Relaxed structures: amorphous Si50La29Ti21 oxide

A learned potential made each cell by melting and quenching, and DFT then relaxed it at 0 K.

A cell of the glass, with its volume free (La10O63Si17Ti7), relaxed in r2SCAN+rVV10:
97
Lattice="10.9292 0 0 0 10.9292 0 0 0 10.9292" pbc="T T T"
La 10.252 3.945 0.129
O 3.544 6.163 0.2
O 0.462 8.869 0.226
O 8.625 0.488 0.289
O 0.669 6.087 0.335
O 6.169 1.396 0.488
O 8.665 8.787 0.472
O 8.098 3.128 0.738
La 0.674 0.229 0.903
O 6.514 6.978 0.863
O 1.951 4.156 0.958
O 8.898 6.039 1.084
La 4.859 10.395 1.061
Si 3.123 3.1 1.325
Si 8.436 10.146 1.325
O 10.519 2.183 1.69
O 2.539 9.969 1.765
O 4.343 3.852 2.028
Si 7.583 6.442 2.029
O 6.996 10.104 2.045
La 10.622 7.616 2.11
O 2.478 1.91 2.278
O 9.765 10.212 2.281
La 4.42 6.292 2.465
La 6.492 2.803 2.607
O 6.829 5.245 2.812
O 4.823 0.991 2.995
O 2.218 7.196 3.013
O 8.141 7.616 2.984
O 4.447 8.82 3.001
Si 9.813 2.194 3.152
O 8.311 1.666 3.29
Ti 2.611 9.116 3.322
O 9.763 3.827 3.463
Si 3.356 1.301 3.551
O 0.63 9.141 3.692
O 2.566 0.032 4.187
O 10.763 1.301 4.154
O 0.085 5.973 4.204
La 6.632 9.143 4.207
Ti 10.293 10.4 4.288
O 3.224 5.124 4.398
Si 9.84 4.936 4.61
O 5.712 6.981 4.555
O 3.3 2.47 4.717
O 5.577 3.977 4.78
Ti 1.864 6.392 4.799
O 8.718 9.903 4.769
O 8.501 5.764 4.961
Ti 6.613 5.589 5.141
Si 4.004 3.891 5.157
O 2.519 7.915 5.467
O 4.511 0.247 5.923
O 10.004 4.217 6.064
O 0.075 10.245 6.169
La 2.199 0.6 6.457
O 1.758 5.567 6.613
O 3.853 3.997 6.758
O 0.229 7.589 6.81
O 6.726 5.842 6.887
O 6.479 9.653 6.85
O 0.966 2.807 6.98
Si 5.592 0.146 7.052
O 6.713 1.341 7.053
O 8.894 8.598 7.112
Si 10.518 9.026 7.118
O 9.343 1.907 7.189
Si 10.35 3.175 7.273
Ti 2.323 7.528 7.411
La 8.983 6.053 7.539
Ti 2.277 4.083 7.655
O 3.87 6.82 7.718
O 2.822 9.472 7.773
Si 7.674 9.309 7.934
Si 8.05 1.326 7.975
O 2.935 2.144 8.281
O 8.282 10.717 8.429
O 4.942 10.913 8.539
O 10.121 4.072 8.592
O 10.898 9.447 8.659
Si 3.717 9.933 9.049
O 7.18 8.313 9.088
O 1.617 7.44 9.157
O 7.827 2.164 9.324
O 2.179 4.726 9.359
La 5.285 6.636 9.411
O 7.62 5.811 9.512
O 9.879 7.225 9.551
Si 0.297 8.201 9.71
Si 2.545 1.719 9.766
O 2.808 0.064 9.967
O 4.374 8.862 10.038
O 1.002 1.932 10.201
Ti 8.239 7.202 10.467
Si 2.108 5.481 10.84
Si 7.635 1.779 10.898
O 3.562 2.346 10.881

A cell of the glass, with its volume free (La10O63Si17Ti7), relaxed in r2SCAN+rVV10:
97
Lattice="11.1475 0 0 0 11.1475 0 0 0 11.1475" pbc="T T T"
Si 9.797 0.183 0.089
O 6.787 2.017 0.067
O 4.654 10.246 0.079
O 0.243 0.506 0.23
O 2.137 9.848 0.3
O 9.55 9.794 0.534
Si 1.931 6.41 0.614
O 3.848 3.207 0.728
O 1.563 4.843 0.927
O 3.524 6.361 0.99
O 9.02 1.158 1.11
Si 1.396 11.009 1.207
La 4.778 1.137 1.314
Si 7.731 2.091 1.373
O 2.353 1.088 1.469
Si 8.742 5.081 1.483
Ti 10.872 8.584 1.546
Ti 3.864 4.626 1.71
O 7.66 6.251 1.717
O 1.251 7.438 1.652
O 8.202 3.592 1.877
La 4.23 8.547 1.954
O 10.152 5.314 2.248
O 0.659 10.128 2.356
Ti 0.613 4.378 2.606
O 6.828 1.641 2.652
O 5.406 4.787 2.677
O 0.15 2.678 2.786
O 6.164 7.959 3.007
O 10.038 8.227 2.988
O 4.277 10.621 3.015
O 2.705 4.088 3.144
Ti 6.485 6.293 3.3
O 3.838 1.821 3.77
O 3.362 7.958 3.959
O 7.884 5.624 4.239
O 0.53 4.715 4.322
Si 3.919 0.248 4.371
Si 3.064 3.108 4.404
La 6.962 3.282 4.382
Ti 11.096 2.573 4.646
La 10.121 6.382 4.729
La 0.309 9.911 4.837
O 10.77 0.893 4.869
O 9.461 3.352 5.097
O 0.986 7.67 5.05
O 2.593 11.045 5.218
O 1.829 2.658 5.346
O 4.274 3.749 5.314
O 5.61 6.021 5.253
Si 2.576 7.51 5.261
O 5.232 0.416 5.358
O 2.937 5.973 5.696
Si 4.366 5.282 5.939
O 6.442 9.167 5.998
O 9.689 8.398 6.189
Si 5.927 10.58 6.507
O 7.237 3.425 6.643
O 2.887 8.438 6.6
O 9.151 5.566 6.724
La 7.261 7.247 6.837
Ti 8.952 3.79 6.918
O 6.945 0.283 7.377
O 9.549 1.909 7.445
La 2.907 1.303 7.486
O 4.604 5.072 7.529
O 4.545 10.334 7.456
O 10.437 10.456 7.531
Si 9.933 8.888 7.723
Si 3.875 8.873 7.784
O 4.976 7.734 8.082
Si 10.388 0.803 8.252
O 4.963 2.551 8.363
O 0.767 1.268 8.487
O 0.049 8.117 8.472
O 8.605 8.602 8.597
O 2.66 3.487 8.693
Si 4.215 3.954 8.692
La 7.194 1.95 8.801
O 8.726 3.875 8.855
O 7.022 6.381 9.096
O 10.701 5.616 9.207
O 3.079 9.199 9.163
Ti 5.333 6.559 9.556
O 9.473 0.536 9.663
Si 0.139 7.052 9.686
O 3.1 0.666 9.81
Si 9.791 4.454 9.91
O 4.674 4.845 9.978
O 1.679 6.799 10.205
Si 3.301 10.302 10.337
La 1.614 2.58 10.639
O 10.634 3.319 10.628
La 7.995 7.78 10.783
O 8.889 5.253 11.023
O 10.46 7.535 11.013
O 5.654 7.582 10.96

A cell of the glass, with its volume free (La10O67Si18Ti8), relaxed in r2SCAN+rVV10:
103
Lattice="11.1999 0 0 0 11.1999 0 0 0 11.1999" pbc="T T T"
O 7.352 5.528 0.092
O 4.607 9.86 0.085
O 7.699 2.9 0.288
La 4.705 6.217 0.289
O 9.344 0.738 0.944
O 0.825 6.51 0.91
La 1.511 9.357 0.945
O 5.646 1.498 1.097
La 3.133 2.252 1.246
O 5.936 7.889 1.301
O 10.263 9.108 1.474
Si 5.053 9.206 1.531
O 9.62 5.884 1.728
O 0.47 4.187 2.022
O 1.094 1.668 2.118
Si 0.004 5.743 2.085
O 3.345 5.825 2.119
La 7.826 4.393 2.224
O 5.585 4.598 2.212
O 3.582 9.035 2.246
O 5.932 10.267 2.437
Si 9.188 1.033 2.508
Ti 5.823 0.806 2.81
O 9.806 2.533 2.759
Si 0.249 2.799 2.837
O 3.957 0.734 3.05
Si 10.482 9.53 3.033
O 7.687 1.179 3.053
Si 4.185 4.857 3.063
O 0.888 9.488 3.246
O 3.451 3.403 3.31
O 9.929 11.082 3.39
O 0.3 6.31 3.564
O 9.614 8.646 4.06
O 5.662 2.279 4.237
O 0.461 2.97 4.421
O 4.545 5.559 4.511
La 3.112 9.686 4.459
Ti 3.586 1.767 4.685
O 7.857 6.824 4.709
O 1.972 0.623 4.822
O 7.27 4.316 4.849
O 2.425 7.151 4.843
O 7.246 9.511 4.976
Si 0.933 6.474 5.052
Si 8.37 8.35 5.054
Si 6.517 2.95 5.449
Si 3.899 6.725 5.438
O 4.675 8.135 5.53
O 4.431 0.617 5.781
Si 1.228 3.451 5.753
O 1.186 5.043 5.778
Si 7.629 5.631 5.789
La 8.555 0.042 5.894
O 2.747 2.929 5.86
O 0.069 7.334 6.047
O 7.591 2.01 6.126
Ti 1.218 0.148 6.431
O 1.758 9.689 6.503
O 9.02 5.344 6.575
O 8.771 8.507 6.634
O 5.49 3.409 6.651
O 6.448 5.979 6.837
O 10.67 10.98 6.827
O 3.754 6.123 6.946
O 0.385 2.722 6.978
La 6.182 8.518 7.437
Ti 4.898 4.904 7.629
La 10.9 8.643 7.743
O 2.218 0.879 7.839
O 7.344 10.792 7.933
La 4.687 1.326 7.993
Si 9.274 5.323 8.185
O 3.494 3.829 8.367
O 4.679 10.185 8.371
Si 0.005 3.067 8.529
O 10.679 4.58 8.52
O 8.181 4.246 8.754
O 9.208 6.739 8.914
O 10.209 1.974 9.202
O 4.804 7.706 9.223
O 5.572 5.101 9.331
Si 7.797 10.39 9.425
O 1.323 2.986 9.523
Ti 1.954 0.486 9.581
Si 2.533 4.127 9.63
O 1.773 5.582 9.625
O 2.138 9.891 9.613
O 9.467 10.389 9.601
Ti 3.966 9.183 9.695
O 5.972 2.487 9.79
O 7.386 8.893 9.797
Ti 7.013 4.215 10.066
O 0.21 7.827 10.064
O 3.414 1.107 10.272
O 7.322 0.341 10.497
Ti 10.08 0.67 10.505
Si 1.363 6.823 10.581
O 0.569 0.32 10.899
O 2.721 7.681 10.892
Si 6.662 1.714 11.035
O 3.336 4.042 11.006
La 8.897 7.563 11.115

A cell of the glass, with its volume free (La10O63Si17Ti7), relaxed in r2SCAN+rVV10:
97
Lattice="10.967 0 0 0 10.967 0 0 0 10.967" pbc="T T T"
O 2.091 6.291 0.254
La 5.51 8.97 0.348
O 1.062 10.123 0.303
O 7.039 3.236 0.574
Si 3.99 2.086 0.695
O 6.881 6.955 0.687
La 8.245 1.032 0.782
La 10.542 6.144 0.778
Si 10.482 9.843 0.76
O 2.618 1.221 0.931
O 10.451 2.285 0.935
O 3.48 9.632 1.318
Si 2.231 10.622 1.293
O 10.339 8.35 1.35
O 1.844 4.096 1.58
O 6.762 10.3 1.776
O 9.932 10.791 1.977
O 4.553 2.624 2.105
O 5.586 5.167 2.17
Si 6.328 6.638 2.181
Ti 6.437 3.452 2.406
O 5.186 7.77 2.41
O 1.644 10.714 2.804
O 6.947 1.592 2.896
La 0.768 2.099 2.875
O 9.971 5.638 2.907
O 7.988 4.025 3.055
Si 6.399 0.071 3.167
La 3.394 4.97 3.345
O 7.506 6.585 3.33
O 1.748 7.2 3.469
O 4.807 0.208 3.56
Si 8.601 5.403 3.698
La 3.433 8.989 3.694
La 10.486 9.342 3.822
Ti 4.477 2.031 4.224
O 2.818 2.623 4.159
O 5.445 3.568 4.223
O 10.387 1.01 4.403
O 7.085 10.27 4.396
O 1.227 4.885 4.677
Si 1.011 6.498 4.744
O 4.175 7.075 4.731
O 10.597 7.229 5.073
O 1.404 9.665 5.243
O 8.602 5.112 5.31
O 9.092 9.317 5.652
Si 9.838 1.356 5.87
Si 7.823 10.287 5.854
O 3.703 4.953 6.019
O 8.291 0.889 6.093
O 4.875 1.725 6.051
Si 3.557 6.561 6.106
O 10.027 2.961 6.152
O 1.924 6.831 6.192
Si 9.227 4.347 6.631
O 2.36 1.127 6.759
Ti 1.624 10.374 6.809
O 10.762 0.548 6.943
La 1.589 4.09 7.022
O 6.74 9.811 6.977
La 5.698 4.141 7.113
O 3.246 9.484 7.153
Si 3.803 1.611 7.281
O 10.446 5.205 7.253
O 4.387 7.117 7.379
La 10.083 7.636 7.357
O 8.014 3.965 7.614
O 3.633 3.105 7.841
O 8.041 6.865 7.98
Si 4.019 8.507 8.173
O 0.63 9.562 8.214
O 8.819 9.912 8.196
O 4.443 0.684 8.454
Si 7.152 9.628 8.584
Ti 10.36 10.771 8.716
O 2.379 5.443 8.925
O 5.351 9.073 8.859
O 6.264 2.566 8.971
O 6.309 5.203 9.311
Si 5.65 1.156 9.409
O 0.276 1.335 9.431
O 3.038 8.046 9.411
O 6.854 0.057 9.512
O 0.377 7.179 9.495
Ti 7.472 6.615 9.628
Si 1.941 6.849 9.654
O 9.039 2.599 9.83
Ti 7.573 3.823 9.83
O 7.458 8.546 9.806
O 0.554 3.876 10.088
Si 10.614 2.532 10.305
O 8.686 5.338 10.287
O 9.605 10.376 10.485
O 3.678 3.315 10.665
Ti 2.215 4.403 10.795
O 5.094 1.097 10.957

A cell of the glass, with its volume free (La10O63Si17Ti7), relaxed in r2SCAN+rVV10:
97
Lattice="11.0502 0 0 0 11.0502 0 0 0 11.0502" pbc="T T T"
O 9.272 0.973 0.095
O 0.07 3.037 0.078
O 7.34 2.717 0.177
O 10.316 9.412 0.43
O 4.596 2.827 0.535
Si 6.044 3.571 0.542
O 4.155 9.264 0.517
Si 7.514 6.751 0.595
La 0.502 0.26 0.665
O 8.644 5.596 0.72
O 2.14 7.655 0.705
Si 3.915 1.539 1.226
O 6.116 6.483 1.514
O 8.133 8.014 1.498
La 10.484 7.325 1.589
Si 3.022 8.735 1.587
La 9.123 3.312 1.927
O 6.914 10.43 1.907
O 2.498 1.793 1.975
O 6.415 4.008 2.089
O 1.859 9.731 2.124
O 4.955 0.999 2.313
O 11.009 1.899 2.421
Si 6.315 5.452 2.812
Si 6.395 0.525 2.913
O 3.868 8.298 2.894
O 10.426 5.142 3.004
Si 1.372 2.295 3.085
O 1.44 6.617 3.075
La 6.291 8.429 3.109
O 7.503 1.579 3.364
O 1.659 3.855 3.396
O 7.515 6.196 3.583
Si 0.848 5.247 3.709
O 5.016 5.546 3.762
O 10.171 8.135 3.916
O 8.419 3.834 4.053
O 5.944 10.731 4.3
La 1.921 8.386 4.443
O 1.392 1.386 4.454
O 8.183 9.746 4.879
Si 9.723 9.198 5.019
O 9.742 1.627 5.097
Ti 8.004 2.513 5.147
O 10.905 10.335 5.078
La 9.177 5.749 5.185
Si 4.844 6.329 5.194
Si 0.087 0.924 5.324
O 0.622 5.475 5.32
O 3.294 6.767 5.316
O 5.85 7.583 5.334
O 6.173 2.99 5.496
Si 6.931 10.557 5.603
O 7.342 0.835 6.408
O 9.684 8.339 6.409
O 3.266 3.316 6.522
O 8.781 3.703 6.518
O 5.055 5.357 6.486
Ti 5.119 3.46 6.847
O 6.094 9.835 6.792
O 0.652 1.066 6.875
O 1.751 8.296 6.922
La 2.405 5.479 7.102
O 8.068 6.127 7.417
O 4.852 1.53 7.73
Ti 6.074 0.312 8.042
Ti 8.091 4.414 8.002
La 6.353 7.664 7.958
Si 9.721 8.738 8.006
O 10.82 10.002 8.135
Si 10.906 0.598 8.241
O 6.55 3.591 8.167
O 9.488 1.288 8.379
La 2.639 2.198 8.482
O 8.296 9.189 8.519
O 1.056 4.026 8.641
Ti 1.342 8.492 8.576
O 3.97 4.116 8.795
O 10.644 7.663 8.771
O 4.672 6.626 9.007
O 2.043 6.885 9.208
O 5.088 10.159 9.235
O 7.157 0.732 9.438
O 0.864 0.923 9.437
O 9.154 3.805 9.441
O 2.448 9.724 9.538
Si 4.491 5.263 9.811
Ti 8.507 1.908 9.866
Ti 10.941 4.278 9.995
Si 3.836 10.159 10.25
O 7.184 7.465 10.254
O 5.86 4.813 10.585
Si 2.062 6.385 10.765
O 3.517 0.614 10.947
La 8.096 9.794 10.93
O 3.314 5.401 10.966
O 0.59 5.756 11.041

A cell of the glass, with its volume free (La10O63Si17Ti7), relaxed in r2SCAN+rVV10:
97
Lattice="10.918 0 0 0 10.918 0 0 0 10.918" pbc="T T T"
O 5.491 10.717 0.018
Si 2.046 1.812 0.126
Si 7.342 5.025 0.142
La 0.892 8.838 0.134
O 8.82 4.435 0.334
O 4.232 6.358 0.324
Si 8.703 10.543 0.318
O 10.304 10.913 0.268
O 7.393 6.645 0.364
O 1.079 2.948 0.746
O 8.381 9.009 0.752
O 2.131 0.411 1.019
O 6.106 4.401 0.976
O 7.944 0.689 1.212
La 9.694 2.373 1.249
La 4.731 8.696 1.361
La 5.881 1.972 1.595
O 0.632 5.419 1.829
O 2.568 8.06 1.773
Ti 4.696 5.381 1.958
O 0.001 8.021 2.209
Si 1.888 0.705 2.614
O 7.894 3.034 2.555
Ti 1.507 6.808 2.585
O 5.425 6.79 2.584
O 2.918 5.348 2.681
O 0.253 0.552 2.827
O 2.387 2.193 2.906
O 4.954 0.411 2.98
Ti 1.528 3.93 2.972
O 5.021 3.717 3.094
O 10.44 3.533 3.231
O 2.583 10.397 3.422
Ti 8.78 3.564 3.982
La 9.71 7.985 4.038
O 8.391 5.504 4.131
Si 4.097 10.541 4.062
O 4.788 9.047 4.178
Si 10.621 0.622 4.371
O 9.304 1.531 4.428
O 0.895 6.893 4.397
Si 5.453 3.703 4.656
O 1.616 4.131 4.669
O 7.18 7.662 4.765
O 6.843 2.886 4.892
O 5.781 5.354 5.011
O 10.254 10.104 4.986
O 1.029 1.234 5.145
Si 7.237 6.05 5.134
Si 6.084 8.843 5.24
O 6.818 10.264 5.19
O 3.718 0.237 5.543
O 4.287 3.439 5.692
O 9.187 3.595 5.971
Si 1.222 7.088 6.009
Si 2.226 0.661 6.126
La 7.816 1.093 6.178
O 2.696 7.704 6.182
O 10.845 7.998 6.436
O 5.503 8.298 6.619
La 0.571 3.48 6.664
La 3.762 5.436 6.709
O 7.732 5.745 6.669
O 1.285 5.694 6.808
O 1.653 10.246 6.822
O 2.406 1.917 7.1
Ti 10.644 9.77 7.125
Si 8.494 4.403 7.218
O 8.643 9.671 7.215
O 10.261 0.835 7.41
O 7.357 3.225 7.642
La 3.74 9.126 7.76
O 9.711 4.687 8.201
O 6.343 10.477 8.348
O 4.727 3.582 8.367
Si 7.765 9.664 8.547
O 3.928 6.721 8.586
O 4.135 0.668 8.678
Ti 3.18 2.521 8.738
O 1.98 3.84 8.705
Si 6.256 3.39 8.849
O 0.061 9.655 8.851
Ti 10.564 0.822 9.255
O 7.631 8.248 9.287
Si 5.51 0.488 9.494
O 6.836 4.725 9.525
O 1.492 1.244 9.598
O 8.483 10.72 9.603
O 6.287 1.971 9.7
O 9.937 2.346 9.742
Si 3.32 6.969 10.052
La 0.085 5.021 10.188
O 1.733 6.683 10.191
O 3.401 8.643 10.171
O 9.923 7.245 10.4
Si 8.418 7.706 10.63
O 3.514 2.395 10.682
